Relaxed structures: Sb(0001) on Y2Si2O7(111) (thortveitite structure)

The metal film is strained to fit the substrate, and the learned potential PET-MAD placed it. DFT then relaxed the substrate's upper half and the film's two nearest planes, with the rest of the film rigid.

The substrate's slab alone (63 O, 18 Si and 18 Y atoms), relaxed in r2SCAN+rVV10:
99
Lattice="4.7687 7.7443 0 -12.1756 7.7443 0 0 0 31.3523" pbc="T T F"
O -10.124 7.568 5.5
O -4.476 7.568 5.5
O 1.172 7.568 5.5
O -5.594 3.976 5.797
O 0.054 3.976 5.797
O -6.474 11.721 5.797
Y -3.905 5.251 6.072
Y 1.743 5.251 6.072
Y -4.784 12.995 6.072
O -1.197 1.606 6.3
O -7.724 9.35 6.3
O -2.076 9.35 6.3
Si -8.996 8.263 6.473
Si -3.348 8.263 6.473
Si 2.3 8.263 6.473
O -2.489 3.855 6.63
O -9.016 11.599 6.63
O -3.368 11.599 6.63
Si -1.007 3.266 6.777
O -8.102 6.92 6.782
O -2.454 6.92 6.782
O 3.194 6.92 6.782
Si -7.535 11.01 6.777
Si -1.887 11.01 6.777
Y -11.782 7.64 7.173
Y -6.134 7.64 7.173
Y -0.486 7.64 7.173
O -9.968 8.92 7.596
O -4.32 8.92 7.596
O 1.328 8.92 7.596
O -4.836 6.021 7.923
O 0.812 6.021 7.923
O -5.715 13.765 7.923
O -0.431 3.315 8.317
O -6.959 11.06 8.317
O -1.31 11.06 8.317
O -0.126 0.644 9.217
Y 1.426 2.353 9.202
O -6.653 8.388 9.217
O -1.005 8.388 9.217
Y -5.102 10.097 9.202
Y 0.546 10.097 9.202
Si -4.184 5.828 9.404
Si 1.464 5.828 9.404
Si -5.063 13.572 9.404
O -3.308 4.454 9.479
O 2.34 4.454 9.479
O -4.187 12.198 9.479
O -8.867 7.075 9.834
O -3.219 7.075 9.834
O 2.429 7.075 9.834
O -2.252 1.908 10.288
Y -1.326 3.966 10.315
Si -7.889 8.292 10.264
Si -2.242 8.294 10.263
Si 3.408 8.292 10.264
O -8.779 9.653 10.287
O -3.132 9.654 10.279
Y -7.855 11.711 10.313
Y -2.207 11.709 10.315
O -5.477 5.722 10.41
O 0.17 5.722 10.409
O -6.357 13.467 10.41
O 0.527 3.007 11.255
O -0.355 10.749 11.255
O -6.007 10.752 11.256
O -7.243 8.038 11.736
O -1.602 8.044 11.737
O 4.054 8.038 11.734
O -7.762 5.019 12.043
O -2.114 5.023 12.039
O -8.638 12.758 12.048
Y -6.009 6.376 12.486
Y -0.363 6.382 12.483
Y -6.888 14.122 12.486
O -9.65 7.028 12.704
O -4.003 7.027 12.713
O 1.646 7.029 12.692
Si 0.859 3.025 12.873
Si -5.667 10.765 12.871
Si -0.022 10.765 12.872
Si -8.772 5.706 13.111
Si -3.122 5.705 13.113
Si 2.523 5.709 13.108
O -4.395 4.641 13.323
O 1.249 4.647 13.323
O -10.064 9.873 13.276
O -4.408 9.874 13.259
O 1.226 9.862 13.275
O -5.278 12.388 13.323
Y -8.362 8.744 13.529
Y -2.711 8.745 13.537
Y 2.933 8.742 13.527
O -0.459 2.607 13.685
O -6.975 10.341 13.694
O -1.34 10.356 13.688
O -7.703 6.457 14.114
O -2.049 6.451 14.114
O 3.589 6.468 14.111

The strained film alone (48 Sb atoms), relaxed in r2SCAN+rVV10:
48
Lattice="4.7687 7.7443 0 -12.1756 7.7443 0 0 0 31.3523" pbc="T T F"
Sb -2.457 12.111 16.646
Sb -2.979 4.361 16.67
Sb 1.253 4.366 16.68
Sb -9.075 8.236 16.697
Sb -4.835 8.232 16.666
Sb -0.587 8.232 16.677
Sb 3.642 8.241 16.712
Sb -6.696 12.119 16.655
Sb -2.677 9.568 18.149
Sb 1.031 1.834 18.188
Sb -5.069 5.684 18.152
Sb -0.831 5.69 18.168
Sb 3.406 5.686 18.179
Sb -6.906 9.578 18.159
Sb 1.552 9.573 18.183
Sb -4.534 13.423 18.166
Sb -1.099 3.211 20.494
Sb -7.187 7.083 20.494
Sb -2.951 7.083 20.494
Sb 1.285 7.083 20.494
Sb -9.039 10.956 20.494
Sb -4.803 10.956 20.494
Sb -0.567 10.956 20.494
Sb -6.654 14.828 20.494
Sb -3.128 4.502 22.004
Sb 1.108 4.502 22.004
Sb -9.216 8.374 22.004
Sb -4.98 8.374 22.004
Sb -0.744 8.374 22.004
Sb 3.492 8.374 22.004
Sb -6.832 12.246 22.004
Sb -2.596 12.246 22.004
Sb 0.93 1.921 24.275
Sb -5.158 5.793 24.275
Sb -0.922 5.793 24.275
Sb 3.314 5.793 24.275
Sb -7.009 9.665 24.275
Sb -2.773 9.665 24.275
Sb 1.463 9.665 24.275
Sb -4.625 13.537 24.275
Sb -1.099 3.211 25.786
Sb -7.187 7.083 25.786
Sb -2.951 7.083 25.786
Sb 1.285 7.083 25.786
Sb -9.039 10.956 25.786
Sb -4.803 10.956 25.786
Sb -0.567 10.956 25.786
Sb -6.654 14.828 25.786

The substrate's slab alone (63 O, 18 Si and 18 Y atoms), relaxed in r2SCAN+rVV10:
99
Lattice="4.7687 7.7443 0 -12.1756 7.7443 0 0 0 31.3523" pbc="T T F"
O -10.124 7.568 5.5
O -4.476 7.568 5.5
O 1.172 7.568 5.5
O -5.594 3.976 5.797
O 0.054 3.976 5.797
O -6.474 11.721 5.797
Y -3.905 5.251 6.072
Y 1.743 5.251 6.072
Y -4.784 12.995 6.072
O -1.197 1.606 6.3
O -7.724 9.35 6.3
O -2.076 9.35 6.3
Si -8.996 8.263 6.473
Si -3.348 8.263 6.473
Si 2.3 8.263 6.473
O -2.489 3.855 6.63
O -9.016 11.599 6.63
O -3.368 11.599 6.63
Si -1.007 3.266 6.777
O -8.102 6.92 6.782
O -2.454 6.92 6.782
O 3.194 6.92 6.782
Si -7.535 11.01 6.777
Si -1.887 11.01 6.777
Y -11.782 7.64 7.173
Y -6.134 7.64 7.173
Y -0.486 7.64 7.173
O -9.968 8.92 7.596
O -4.32 8.92 7.596
O 1.328 8.92 7.596
O -4.836 6.021 7.923
O 0.812 6.021 7.923
O -5.715 13.765 7.923
O -0.431 3.315 8.317
O -6.959 11.06 8.317
O -1.31 11.06 8.317
O -0.126 0.644 9.217
Y 1.426 2.353 9.202
O -6.653 8.388 9.217
O -1.005 8.388 9.217
Y -5.102 10.097 9.202
Y 0.546 10.097 9.202
Si -4.184 5.828 9.404
Si 1.464 5.828 9.404
Si -5.063 13.572 9.404
O -3.308 4.454 9.479
O 2.34 4.454 9.479
O -4.187 12.198 9.479
O -8.867 7.075 9.834
O -3.219 7.075 9.834
O 2.429 7.075 9.834
O -2.248 1.915 10.242
O -8.775 9.659 10.242
O -3.127 9.659 10.242
Y -1.332 3.966 10.317
Si -7.893 8.297 10.257
Si -2.245 8.297 10.257
Si 3.403 8.297 10.257
Y -7.859 11.711 10.317
Y -2.211 11.711 10.317
O -5.472 5.724 10.413
O 0.176 5.724 10.413
O -6.351 13.468 10.413
O 0.512 3.016 11.279
O -6.016 10.76 11.279
O -0.368 10.76 11.279
O -7.243 8.051 11.729
O -1.595 8.051 11.729
O 4.053 8.051 11.729
O -7.774 5.076 12.021
O -2.126 5.076 12.021
O -8.653 12.82 12.021
Y -5.992 6.39 12.479
Y -0.344 6.39 12.479
Y -6.871 14.134 12.479
O -9.649 7.094 12.777
O -4 7.094 12.777
O 1.648 7.094 12.777
Si -4.655 3.042 12.86
Si 0.993 3.042 12.861
Si -5.534 10.786 12.861
O -3.24 2.346 13.105
Si -8.763 5.754 13.118
Si -3.115 5.754 13.118
Si 2.533 5.754 13.117
O -9.768 10.091 13.105
O -4.12 10.091 13.105
O -4.398 4.692 13.314
O 1.25 4.692 13.314
O -5.277 12.437 13.314
Y -8.263 8.773 13.566
Y -2.615 8.772 13.566
Y 3.033 8.773 13.566
O -0.161 2.436 13.8
O -6.689 10.18 13.8
O -1.04 10.18 13.8
O -7.663 6.458 14.118
O -2.015 6.458 14.118
O 3.633 6.458 14.118

The strained film alone (48 Sb atoms), relaxed in r2SCAN+rVV10:
48
Lattice="4.7687 7.7443 0 -12.1756 7.7443 0 0 0 31.3523" pbc="T T F"
Sb -2.928 4.305 15.654
Sb 1.308 4.305 15.654
Sb -9.016 8.177 15.654
Sb -4.78 8.177 15.654
Sb -0.544 8.177 15.654
Sb 3.692 8.177 15.654
Sb -6.632 12.049 15.654
Sb -2.396 12.049 15.654
Sb 1.079 1.763 17.144
Sb -5.009 5.635 17.144
Sb -0.773 5.635 17.144
Sb 3.463 5.635 17.144
Sb -6.861 9.507 17.144
Sb -2.625 9.507 17.144
Sb 1.611 9.507 17.144
Sb -4.477 13.379 17.144
Sb -1.044 3.139 19.555
Sb -7.131 7.011 19.555
Sb -2.895 7.011 19.555
Sb 1.341 7.011 19.555
Sb -8.983 10.883 19.555
Sb -4.747 10.883 19.555
Sb -0.511 10.883 19.555
Sb -6.599 14.755 19.555
Sb -3.073 4.43 21.065
Sb 1.163 4.43 21.065
Sb -9.161 8.302 21.065
Sb -4.925 8.302 21.065
Sb -0.689 8.302 21.065
Sb 3.548 8.302 21.065
Sb -6.776 12.174 21.065
Sb -2.54 12.174 21.065
Sb 0.986 1.848 23.337
Sb -5.102 5.72 23.337
Sb -0.866 5.72 23.337
Sb 3.37 5.72 23.337
Sb -6.954 9.592 23.337
Sb -2.718 9.592 23.337
Sb 1.518 9.592 23.337
Sb -4.569 13.465 23.337
Sb -1.044 3.139 24.847
Sb -7.131 7.011 24.847
Sb -2.895 7.011 24.847
Sb 1.341 7.011 24.847
Sb -8.983 10.883 24.847
Sb -4.747 10.883 24.847
Sb -0.511 10.883 24.847
Sb -6.599 14.755 24.847
